Relaxed structures: Ir(111) on Sc2Si2O7(110) (thortveitite structure)

The metal film is strained to fit the substrate, and the learned potential PET-MAD placed it. DFT then relaxed the substrate's upper half and the film's two nearest planes, with the rest of the film rigid.

The substrate's slab alone (42 O, 12 Sc and 12 Si atoms), relaxed in r2SCAN+rVV10:
66
Lattice="-0.7182 5.2934 0 -14.0299 0 0 0 0 29.0816" pbc="T T F"
O -13.941 0.569 5.5
O -9.265 0.569 5.5
O -4.588 0.569 5.5
O -12.248 2.841 5.71
O -7.572 2.841 5.71
O -2.895 2.841 5.71
Sc -11.395 4.608 6.15
Sc -6.718 4.608 6.15
Sc -2.041 4.608 6.15
Si -13.024 1.584 6.372
Si -8.347 1.584 6.372
Si -3.671 1.584 6.372
O -11.938 0.571 7.137
O -7.261 0.571 7.137
O -2.584 0.571 7.137
O -13.957 2.179 7.575
O -9.28 2.179 7.575
O -4.604 2.179 7.575
O -10.79 4.307 8.031
O -6.113 4.307 8.031
O -1.436 4.307 8.031
Si -9.898 3.122 8.72
Si -5.221 3.122 8.72
Si -0.545 3.122 8.72
Sc -11.504 0.227 9.165
Sc -6.827 0.227 9.165
Sc -2.15 0.227 9.165
O -10.847 2.132 9.595
O -6.17 2.132 9.595
O -1.494 2.132 9.595
O -13.377 3.803 9.593
O -8.7 3.803 9.593
O -4.024 3.803 9.593
O -12.906 0.991 10.575
O -8.23 0.99 10.569
O -3.555 0.992 10.555
O -11.129 4.668 10.755
O -6.457 4.672 10.76
O -1.78 4.67 10.758
Sc -12.235 2.896 11.091
Sc -7.56 2.894 11.089
Sc -2.886 2.895 11.09
Si -13.826 0.042 11.533
Si -9.147 0.041 11.531
Si -4.471 0.053 11.524
O -13.648 4.154 12.223
O -8.967 4.156 12.225
O -4.297 4.171 12.226
O -4.992 1.084 12.643
O -9.685 1.047 12.667
O -0.33 1.046 12.675
O -11.755 2.588 13.11
O -7.098 2.557 13.105
O -2.406 2.595 13.105
Si -10.645 1.598 13.873
Si -5.962 1.595 13.86
Si -1.297 1.606 13.871
Sc -8.318 3.848 14.091
Sc -13.008 3.862 14.091
Sc -3.662 3.871 14.084
O -11.404 0.324 14.519
O -6.674 0.292 14.5
O -2.058 0.332 14.516
O -5.086 2.629 14.748
O -9.745 2.615 14.756
O -0.401 2.63 14.756

The substrate's slab alone (42 O, 12 Sc and 12 Si atoms), relaxed in r2SCAN+rVV10:
66
Lattice="-0.7182 5.2934 0 -14.0299 0 0 0 0 29.0816" pbc="T T F"
O -13.941 0.569 5.5
O -9.265 0.569 5.5
O -4.588 0.569 5.5
O -12.248 2.841 5.71
O -7.572 2.841 5.71
O -2.895 2.841 5.71
Sc -11.395 4.608 6.15
Sc -6.718 4.608 6.15
Sc -2.041 4.608 6.15
Si -13.024 1.584 6.372
Si -8.347 1.584 6.372
Si -3.671 1.584 6.372
O -11.938 0.571 7.137
O -7.261 0.571 7.137
O -2.584 0.571 7.137
O -13.957 2.179 7.575
O -9.28 2.179 7.575
O -4.604 2.179 7.575
O -10.79 4.307 8.031
O -6.113 4.307 8.031
O -1.436 4.307 8.031
Si -9.898 3.122 8.72
Si -5.221 3.122 8.72
Si -0.545 3.122 8.72
Sc -11.504 0.227 9.165
Sc -6.827 0.227 9.165
Sc -2.15 0.227 9.165
O -10.847 2.132 9.595
O -6.17 2.132 9.595
O -1.494 2.132 9.595
O -13.377 3.803 9.593
O -8.7 3.803 9.593
O -4.024 3.803 9.593
O -12.906 0.99 10.573
O -8.229 0.99 10.573
O -3.552 0.99 10.573
O -11.132 4.669 10.755
O -6.455 4.669 10.755
O -1.778 4.669 10.755
Sc -12.236 2.896 11.09
Sc -7.559 2.896 11.09
Sc -2.883 2.896 11.09
Si -13.825 0.041 11.531
Si -9.148 0.041 11.531
Si -4.472 0.041 11.531
O -13.651 4.152 12.224
O -8.974 4.152 12.224
O -4.297 4.152 12.224
O -9.685 1.048 12.667
O -5.008 1.048 12.667
O -0.332 1.048 12.667
O -11.766 2.578 13.106
O -7.089 2.578 13.106
O -2.413 2.578 13.106
Si -10.653 1.593 13.869
Si -5.976 1.593 13.869
Si -1.3 1.593 13.869
Sc -13.013 3.853 14.092
Sc -8.336 3.853 14.092
Sc -3.66 3.853 14.092
O -11.405 0.314 14.514
O -6.729 0.313 14.514
O -2.052 0.313 14.514
O -9.761 2.618 14.755
O -5.085 2.618 14.755
O -0.408 2.618 14.755

The strained film alone (48 Ir atoms), relaxed in r2SCAN+rVV10:
48
Lattice="-0.7182 5.2934 0 -14.0299 0 0 0 0 29.0816" pbc="T T F"
Ir -10.946 0.846 16.899
Ir -3.931 0.846 16.899
Ir -13.404 1.729 16.899
Ir -6.389 1.729 16.899
Ir -8.847 2.611 16.899
Ir -1.832 2.611 16.899
Ir -11.305 3.493 16.899
Ir -4.29 3.493 16.899
Ir -13.763 4.375 16.899
Ir -6.748 4.375 16.899
Ir -9.206 5.258 16.899
Ir -2.191 5.258 16.899
Ir -13.992 0.289 19.094
Ir -6.977 0.289 19.094
Ir -9.435 1.171 19.094
Ir -2.42 1.171 19.094
Ir -11.893 2.053 19.094
Ir -4.878 2.053 19.094
Ir -14.351 2.936 19.094
Ir -7.336 2.936 19.094
Ir -9.794 3.818 19.094
Ir -2.779 3.818 19.094
Ir -12.252 4.7 19.094
Ir -5.237 4.7 19.094
Ir -12.481 0.611 21.285
Ir -5.466 0.611 21.285
Ir -7.924 1.493 21.285
Ir -0.909 1.493 21.285
Ir -10.382 2.375 21.285
Ir -3.367 2.375 21.285
Ir -12.84 3.257 21.285
Ir -5.825 3.257 21.285
Ir -8.283 4.14 21.285
Ir -1.268 4.14 21.285
Ir -10.741 5.022 21.285
Ir -3.726 5.022 21.285
Ir -8.504 0.023 23.499
Ir -1.489 0.023 23.499
Ir -10.962 0.905 23.499
Ir -3.947 0.905 23.499
Ir -13.42 1.787 23.499
Ir -6.405 1.787 23.499
Ir -8.863 2.669 23.499
Ir -1.848 2.669 23.499
Ir -11.321 3.552 23.499
Ir -4.306 3.552 23.499
Ir -13.779 4.434 23.499
Ir -6.764 4.434 23.499
